Relaxed structures from a DFT study of these cases:
- a Si vacancy with added 2 H near the interface of SiO2 on 4H-SiC(11-20)
- a Si vacancy near the interface of SiO2 on 4H-SiC(11-20)

They can include metastable forms and reference structures, such as a clean host or a free molecule. Learned potentials proposed many of the starting structures, and made any amorphous part.

A periodic cell (C80H5O57Si106, charge -1), relaxed in HSE06:
248
Lattice="10.6618 0 0 0 10.0772 0 0.455 0.5969 26.1351" pbc="T T T"
C 8.104 2.112 0.54
Si 2.8 0.148 0.638
C 2.826 2.073 0.593
C 6.415 9.517 0.621
Si 8.117 0.206 0.733
Si 4.572 5.186 0.741
C 4.551 7.074 0.667
C 10.05 7.218 0.75
Si 6.343 7.618 0.679
Si 1.024 2.633 0.783
Si 6.33 2.723 0.788
C 0.935 4.528 0.791
C 6.337 4.593 0.838
Si 9.923 5.349 0.808
C 1.077 9.511 0.752
Si 1.175 7.667 0.904
Si 5.446 0.143 2.174
Si 0.128 0.166 2.23
Si 3.697 2.662 2.198
Si 9.021 2.724 2.154
C 7.272 7.105 2.23
Si 9.048 7.769 2.248
C 3.672 9.614 2.203
C 9.015 9.655 2.237
C 0.119 2.05 2.266
C 5.461 2.032 2.266
C 3.685 4.548 2.251
C 9.028 4.616 2.282
Si 1.913 5.157 2.303
Si 7.252 5.222 2.328
Si 3.72 7.712 2.263
C 1.985 7.027 2.378
C 2.793 2.055 3.74
C 8.133 2.084 3.723
C 6.353 9.614 3.729
Si 2.805 0.16 3.774
Si 8.121 0.19 3.769
Si 1.013 2.671 3.804
Si 6.351 2.677 3.794
C 1.018 4.554 3.824
C 6.349 4.568 3.821
Si 4.58 5.202 3.793
Si 9.914 5.209 3.82
C 4.613 7.1 3.78
C 9.919 7.11 3.788
Si 1.04 7.717 3.833
Si 6.378 7.732 3.776
C 1.029 9.604 3.754
Si 0.129 0.151 5.301
Si 5.451 0.161 5.298
C 0.127 2.048 5.325
C 5.466 2.056 5.316
Si 3.69 2.683 5.292
Si 9.02 2.685 5.299
C 3.692 4.571 5.315
C 9.019 4.573 5.334
Si 1.919 5.198 5.344
Si 7.245 5.204 5.345
C 1.929 7.085 5.345
C 7.256 7.099 5.311
Si 3.698 7.738 5.32
Si 9.025 7.731 5.324
C 3.678 9.621 5.317
C 9.009 9.621 5.293
C 2.805 2.083 6.818
C 8.126 2.063 6.835
C 4.593 7.089 6.836
Si 6.362 7.729 6.845
C 0.993 9.565 6.796
C 6.368 9.614 6.825
Si 2.744 0.188 6.933
Si 8.146 0.166 6.85
Si 1.02 2.686 6.867
Si 6.351 2.679 6.858
C 1.022 4.575 6.87
C 6.356 4.57 6.868
Si 4.583 5.202 6.853
Si 9.909 5.206 6.867
C 9.91 7.094 6.853
Si 1.025 7.712 6.861
Si 0.24 0.192 8.387
H 1.906 0.773 8.377
C 5.463 2.055 8.392
C 10.771 2.087 8.405
Si 3.682 2.687 8.374
Si 9.008 2.69 8.385
C 3.696 4.576 8.39
C 9.015 4.577 8.392
Si 1.918 5.206 8.405
Si 7.247 5.212 8.397
C 1.923 7.1 8.398
C 7.255 7.106 8.378
Si 3.711 7.712 8.374
Si 9.033 7.745 8.386
C 3.746 9.566 8.373
C 9.048 9.628 8.378
Si 5.478 10.23 8.374
Si 2.738 10.266 9.816
C 2.798 2.083 9.917
C 8.119 2.063 9.924
Si 1.016 2.691 9.946
Si 6.345 2.681 9.933
C 1.028 4.58 9.945
C 6.362 4.572 9.933
Si 4.588 5.202 9.927
Si 9.915 5.207 9.918
C 4.598 7.087 9.902
C 9.919 7.094 9.917
Si 1.028 7.719 9.938
Si 6.368 7.73 9.909
C 6.362 9.617 9.918
Si 8.141 10.243 9.904
C 0.986 9.576 9.98
Si 3.672 2.684 11.436
C 7.283 7.102 11.439
Si 3.703 7.731 11.414
Si 9.052 7.736 11.449
C 3.666 9.614 11.422
Si 5.429 10.249 11.437
C 5.446 2.067 11.478
C 10.771 2.074 11.512
Si 9.004 2.686 11.456
C 3.701 4.564 11.465
C 9.034 4.575 11.453
Si 1.935 5.209 11.475
Si 7.259 5.206 11.458
C 1.935 7.095 11.462
C 9.002 9.621 11.456
Si 10.778 10.245 11.479
C 2.732 2.035 12.912
C 4.651 7.041 12.891
Si 6.382 7.744 12.94
C 8.082 2.047 12.991
Si 6.329 2.686 13.026
C 1.081 4.619 13.047
C 6.379 4.571 13.015
Si 4.599 5.166 12.995
Si 9.952 5.231 12.958
C 9.957 7.113 12.995
Si 1.077 7.746 13.001
C 1.001 9.621 13.017
C 6.3 9.633 12.978
Si 2.77 10.23 12.959
Si 8.078 10.226 12.975
Si 1.015 2.719 13.054
Si 3.567 2.597 14.425
Si 8.976 2.732 14.431
Si 3.86 7.69 14.382
C 9.036 4.613 14.469
Si 7.285 5.306 14.485
C 2.078 7.21 14.527
C 7.262 7.166 14.492
Si 9.022 7.705 14.511
C 3.713 9.529 14.47
C 8.986 9.56 14.459
Si 10.697 10.218 14.504
C 5.354 2.046 14.556
C 10.72 2.04 14.588
C 3.725 4.502 14.581
Si 1.993 5.33 14.586
Si 5.441 10.225 14.559
H 8.491 9.933 15.362
H 2.885 2.098 15.635
O 4.757 7.278 15.726
O 0.962 5.069 15.818
O 9.697 6.928 15.841
O 3.048 9.494 15.777
O 6.196 9.476 15.82
O 5.483 2.698 15.851
O 6.431 5.019 15.851
Si 10.017 5.322 15.895
Si 1.783 8.419 15.941
O 0.551 9.467 15.864
O 0.336 2.442 15.977
O 8.457 2.35 15.96
Si 4.991 4.283 15.969
Si 6.292 7.832 15.953
Si 9.69 2.824 16.925
O 9.608 4.44 17.206
O 1.671 7.635 17.343
O 4.366 4.597 17.416
O 6.928 7.511 17.421
O 9.69 2.096 18.334
Si 1.719 7.809 18.939
Si 7.152 8.13 18.908
Si 4.548 4.285 18.976
O 8.592 8.883 18.985
O 3.289 8.058 19.24
O 5.845 9.057 19.159
O 3.997 2.824 19.299
O 0.611 8.922 19.347
O 6.107 4.333 19.371
O 3.718 10.45 19.628
O 1.389 6.486 19.823
Si 9.322 2.137 19.898
O 3.732 5.334 19.867
Si 4.397 9.036 19.867
Si 9.823 9.224 20
O 7.774 2.482 20.141
O 7.189 7.083 20.131
Si 3.309 1.758 20.26
O 1.719 2.002 20.271
O 9.681 0.681 20.445
O 10.177 3.218 20.732
Si 6.874 3.71 20.651
Si 2.462 5.721 20.776
Si 0.995 2.998 21.316
O 7.732 4.884 21.332
O 1.748 4.42 21.392
O 9.729 8.439 21.399
O 4.583 8.668 21.427
Si 7.17 6.37 21.58
O 3.737 1.792 21.812
O 5.823 3.244 21.759
O 3.019 6.624 22.003
O 5.654 6.384 22.156
Si 4.401 7.382 22.39
Si 5.013 2.219 22.685
O 8.107 7.028 22.716
O 1.017 2.33 22.796
Si 8.99 8.373 22.827
O 5.915 0.941 23.013
O 7.995 9.595 23.146
O 4.39 7.888 23.917
Si 7.204 0.673 23.953
O 8.091 2.031 23.958
O 4.537 2.918 24.044
O 10.128 8.285 23.977
O 10.045 3.774 24.074
Si 0.864 3.144 24.184
O 2.231 4.026 24.36
O 7.601 4.56 24.463
Si 8.653 3.306 24.784
Si 3.643 3.666 25.145
Si 3.958 8.344 25.396
Si 10.301 8.975 25.424
O 6.487 10.472 25.402
Si 7.771 5.786 25.54
O 7.449 7.404 25.484
O 0.964 9.95 25.544
O 3.871 9.98 25.496
O 9.146 10.107 25.542
O 0.771 2.452 25.644
O 4.324 5.09 25.552
O 9.38 5.639 25.707
O 2.47 7.741 25.716
H 6.017 2.891 25.751
H 1.915 5.526 26.058

A periodic cell (C80H5O57Si106, net moment 1 μB), relaxed in HSE06:
248
Lattice="10.6618 0 0 0 10.0772 0 0.455 0.5969 26.1351" pbc="T T T"
C 8.105 2.113 0.541
Si 2.801 0.151 0.63
C 2.828 2.074 0.594
C 6.417 9.519 0.619
Si 8.118 0.209 0.729
Si 4.573 5.187 0.735
C 4.551 7.075 0.666
Si 6.344 7.619 0.674
Si 1.025 2.634 0.777
Si 6.332 2.725 0.783
C 0.936 4.53 0.791
C 6.337 4.595 0.836
Si 9.924 5.351 0.802
C 10.052 7.22 0.751
C 1.079 9.512 0.757
Si 1.176 7.669 0.9
Si 9.022 2.727 2.147
Si 5.45 0.146 2.167
Si 0.128 0.169 2.23
Si 3.699 2.665 2.192
C 7.273 7.106 2.23
Si 9.049 7.77 2.242
C 3.675 9.614 2.2
C 9.016 9.656 2.239
C 5.462 2.034 2.267
C 0.12 2.053 2.268
C 3.686 4.549 2.251
C 9.029 4.618 2.281
Si 1.914 5.159 2.298
Si 7.252 5.223 2.322
Si 3.721 7.711 2.255
C 1.986 7.029 2.38
Si 2.802 0.165 3.75
C 2.794 2.057 3.743
C 8.134 2.086 3.726
C 6.358 9.614 3.728
Si 8.128 0.194 3.764
Si 1.014 2.677 3.798
Si 6.352 2.68 3.788
C 1.019 4.559 3.825
C 6.351 4.57 3.822
Si 4.58 5.198 3.788
Si 9.914 5.211 3.814
C 4.615 7.097 3.777
C 9.919 7.113 3.788
Si 1.039 7.718 3.827
Si 6.382 7.73 3.77
C 1.03 9.607 3.767
Si 0.135 0.166 5.309
Si 5.466 0.165 5.285
C 0.128 2.056 5.326
C 5.464 2.058 5.319
Si 3.686 2.682 5.293
Si 9.018 2.691 5.294
C 3.69 4.572 5.32
C 9.021 4.579 5.335
Si 1.917 5.201 5.342
Si 7.246 5.207 5.34
C 1.926 7.097 5.348
C 7.257 7.103 5.311
Si 3.703 7.722 5.308
Si 9.026 7.732 5.318
C 3.691 9.611 5.29
C 9.016 9.623 5.301
Si 2.8 0.17 6.829
Si 8.13 0.171 6.839
C 2.796 2.062 6.831
C 8.128 2.065 6.837
C 4.592 7.097 6.837
Si 6.363 7.726 6.843
C 1.023 9.615 6.849
C 6.356 9.614 6.829
Si 1.018 2.684 6.861
Si 6.352 2.686 6.855
C 1.024 4.57 6.871
C 6.356 4.575 6.868
Si 4.583 5.204 6.854
Si 9.914 5.208 6.863
C 9.917 7.105 6.852
Si 1.029 7.726 6.864
C 5.463 2.064 8.392
C 10.789 2.066 8.402
Si 3.684 2.683 8.373
Si 9.015 2.69 8.383
C 3.694 4.571 8.389
C 9.024 4.578 8.391
Si 1.917 5.198 8.402
Si 7.25 5.208 8.396
C 1.915 7.088 8.383
C 7.256 7.103 8.377
Si 3.7 7.722 8.373
Si 9.028 7.729 8.385
C 3.697 9.626 8.357
C 9.014 9.617 8.377
Si 5.469 10.248 8.372
Si 10.788 10.252 8.385
C 2.789 2.062 9.901
C 8.123 2.064 9.921
Si 1.014 2.688 9.949
Si 6.349 2.686 9.935
C 1.031 4.575 9.942
C 6.366 4.573 9.933
Si 4.59 5.196 9.925
Si 9.918 5.209 9.921
C 4.612 7.084 9.897
C 9.921 7.102 9.918
Si 1.034 7.729 9.931
Si 6.376 7.727 9.912
H 2.807 8.375 9.909
C 0.996 9.635 9.929
C 6.349 9.617 9.914
Si 2.793 10.244 9.915
Si 8.126 10.247 9.915
Si 3.67 2.679 11.432
C 7.285 7.105 11.44
Si 3.708 7.712 11.426
C 5.448 2.068 11.476
C 10.773 2.083 11.511
Si 9.004 2.692 11.46
C 3.699 4.561 11.459
C 9.037 4.58 11.453
Si 1.931 5.202 11.477
Si 7.26 5.208 11.462
C 1.924 7.091 11.473
Si 9.054 7.736 11.456
C 3.69 9.617 11.471
C 9.007 9.622 11.451
Si 5.451 10.255 11.453
Si 10.778 10.262 11.474
C 2.733 2.037 12.91
C 4.655 7.035 12.898
Si 6.387 7.74 12.949
C 8.085 2.048 12.99
Si 6.332 2.688 13.032
C 1.082 4.62 13.049
C 6.381 4.571 13.014
Si 4.601 5.159 13.002
Si 9.952 5.232 12.965
C 9.956 7.115 12.999
Si 1.074 7.745 13.014
C 1 9.622 13.004
C 6.308 9.631 12.984
Si 2.766 10.237 12.993
Si 8.085 10.228 12.982
Si 1.016 2.724 13.061
Si 3.57 2.598 14.429
Si 8.978 2.734 14.436
Si 3.862 7.686 14.393
C 9.037 4.614 14.471
Si 7.287 5.304 14.49
C 2.08 7.21 14.531
C 7.263 7.164 14.496
Si 9.022 7.703 14.52
C 3.715 9.528 14.487
C 8.989 9.559 14.461
Si 10.697 10.22 14.505
C 5.358 2.045 14.558
C 10.722 2.041 14.589
C 3.726 4.5 14.583
Si 1.995 5.33 14.593
Si 5.446 10.225 14.571
H 8.495 9.936 15.364
H 2.878 2.087 15.628
O 4.762 7.272 15.728
O 0.962 5.064 15.818
O 9.702 6.926 15.842
O 3.062 9.48 15.795
O 6.202 9.472 15.823
O 5.476 2.695 15.853
O 6.432 5.012 15.85
Si 10.019 5.319 15.903
O 0.565 9.468 15.853
O 8.457 2.346 15.958
O 0.335 2.44 15.975
Si 4.991 4.282 15.981
Si 6.296 7.827 15.966
Si 1.787 8.413 15.957
Si 9.689 2.816 16.932
O 9.606 4.434 17.206
O 1.662 7.626 17.35
O 4.363 4.599 17.419
O 6.937 7.502 17.424
O 9.693 2.085 18.335
Si 1.714 7.807 18.95
Si 7.155 8.124 18.916
Si 4.543 4.288 18.985
O 8.592 8.88 18.983
O 3.284 8.064 19.236
O 5.844 9.045 19.153
O 3.98 2.832 19.301
O 0.607 8.923 19.347
O 6.103 4.33 19.37
O 3.734 10.454 19.627
O 1.386 6.486 19.834
Si 9.32 2.131 19.901
O 3.732 5.345 19.868
Si 4.399 9.034 19.866
Si 9.82 9.222 20.004
O 7.772 2.48 20.133
O 7.195 7.078 20.137
Si 3.305 1.755 20.261
O 1.714 1.987 20.273
O 9.676 0.677 20.451
Si 6.874 3.706 20.649
O 10.176 3.215 20.731
Si 2.46 5.718 20.782
Si 0.995 2.99 21.314
O 7.732 4.877 21.334
O 1.754 4.409 21.39
O 9.726 8.433 21.4
O 4.583 8.661 21.425
Si 7.173 6.363 21.586
O 3.731 1.792 21.815
O 5.823 3.237 21.757
O 3.018 6.617 22.012
O 5.656 6.378 22.161
Si 4.403 7.376 22.388
Si 5.011 2.215 22.681
O 8.109 7.019 22.725
O 1.014 2.325 22.797
Si 8.989 8.365 22.827
O 5.91 0.936 23.015
O 7.994 9.587 23.154
Si 7.2 0.668 23.948
O 4.394 7.885 23.916
O 8.089 2.026 23.961
O 4.541 2.916 24.045
O 10.13 8.282 23.978
O 10.045 3.774 24.077
Si 0.863 3.141 24.18
O 2.228 4.024 24.364
O 7.598 4.556 24.465
Si 8.652 3.304 24.776
Si 3.644 3.666 25.138
Si 3.959 8.344 25.389
Si 10.303 8.975 25.42
O 6.486 10.473 25.404
Si 7.772 5.787 25.532
O 7.45 7.406 25.485
O 3.872 9.98 25.495
O 9.15 10.107 25.546
O 0.769 2.45 25.646
O 4.322 5.09 25.553
O 0.966 9.949 25.551
O 9.379 5.642 25.706
O 2.472 7.74 25.718
H 6.016 2.888 25.751
H 1.915 5.526 26.056
